Relaxed crystal structures

CuTaO3 (C2/m), relaxed in r2SCAN:
{"group": "C2/m", "cell": {"a": 9.497, "b": 8.472, "c": 7.221, "beta": 90.17}, "sites": [["Ta", "4h", 0, 0.1932, 0.5], ["Ta", "4i", 0.2505, 0, 0.7024], ["Cu", "8j", 0.1325, 0.3307, 0.9065], ["O", "4i", 0.1306, 0, 0.4587], ["O", "4i", 0.32, 0, 0.9496], ["O", "8j", 0.0999, 0.1692, 0.7442], ["O", "8j", 0.3723, 0.1626, 0.6071]]}

CuNbO3 (C2/c), relaxed in r2SCAN:
{"group": "C2/c", "cell": {"a": 17.006, "b": 8.5, "c": 9.484, "beta": 122.8}, "sites": [["Cu", "8f", 0.0456, 0.0773, 0.1627], ["Cu", "8f", 0.0465, 0.4156, 0.1685], ["Nb", "8f", 0.1472, 0.2693, 0.6492], ["Nb", "8f", 0.2395, 0.0573, 0.9965], ["O", "8f", 0.0239, 0.247, 0.4553], ["O", "8f", 0.1243, 0.0848, 0.7783], ["O", "8f", 0.1264, 0.4224, 0.7814], ["O", "8f", 0.1964, 0.0918, 0.579], ["O", "8f", 0.1963, 0.4188, 0.5725], ["O", "8f", 0.2292, 0.2447, 0.1119]]}

CuNbO3 (P-1), relaxed in r2SCAN:
{"group": "P-1", "cell": {"a": 6.404, "b": 6.339, "c": 7.15, "alpha": 88.98, "beta": 90.23, "gamma": 83.48}, "sites": [["Nb", "2i", 0.2689, 0.2258, 0.7035], ["Nb", "2i", 0.821, 0.2094, 0.5064], ["Cu", "2i", 0.8102, 0.461, 0.9101], ["Cu", "2i", 0.4617, 0.7897, 0.9092], ["O", "2i", 0.3148, 0.3252, 0.9488], ["O", "2i", 0.9402, 0.2683, 0.7518], ["O", "2i", 0.2655, 0.9146, 0.745], ["O", "2i", 0.2215, 0.5197, 0.594], ["O", "2i", 0.5479, 0.1933, 0.618], ["O", "2i", 0.1293, 0.1333, 0.4588]]}

CuTaO3 (R-3), relaxed in r2SCAN:
{"group": "R-3", "cell": {"a": 5.281, "c": 14.359}, "sites": [["Cu", "6c", 0, 0, 0.38], ["Ta", "6c", 0, 0, 0.1525], ["O", "18f", 0.3213, 0.0295, 0.2424]]}

CuTaO3 (P-1), relaxed in r2SCAN:
{"group": "P-1", "cell": {"a": 6.67, "b": 5.546, "c": 6.315, "alpha": 55.69, "beta": 47.9, "gamma": 49.42}, "sites": [["Cu", "2i", 0.4391, 0.3518, 0.2825], ["Ta", "2i", 0.1498, 0.1858, 0.1757], ["O", "2i", 0.5248, 1.0405, 0.1596], ["O", "2i", 0.1512, 0.617, 0.9338], ["O", "2i", 0.8562, 0.2588, 0.5724]]}

CuPaO3 (C2/m), relaxed in r2SCAN:
{"group": "C2/m", "cell": {"a": 10.504, "b": 9.333, "c": 7.149, "beta": 84.91}, "sites": [["Pa", "4h", 0, 0.1957, 0.5], ["Pa", "4i", 0.2386, 0, 0.7373], ["Cu", "8j", 0.1242, 0.3365, 0.8942], ["O", "4i", 0.1276, 0, 0.4749], ["O", "4i", 0.3255, 0, 0.9971], ["O", "8j", 0.0904, 0.1735, 0.7689], ["O", "8j", 0.3644, 0.1589, 0.6163]]}
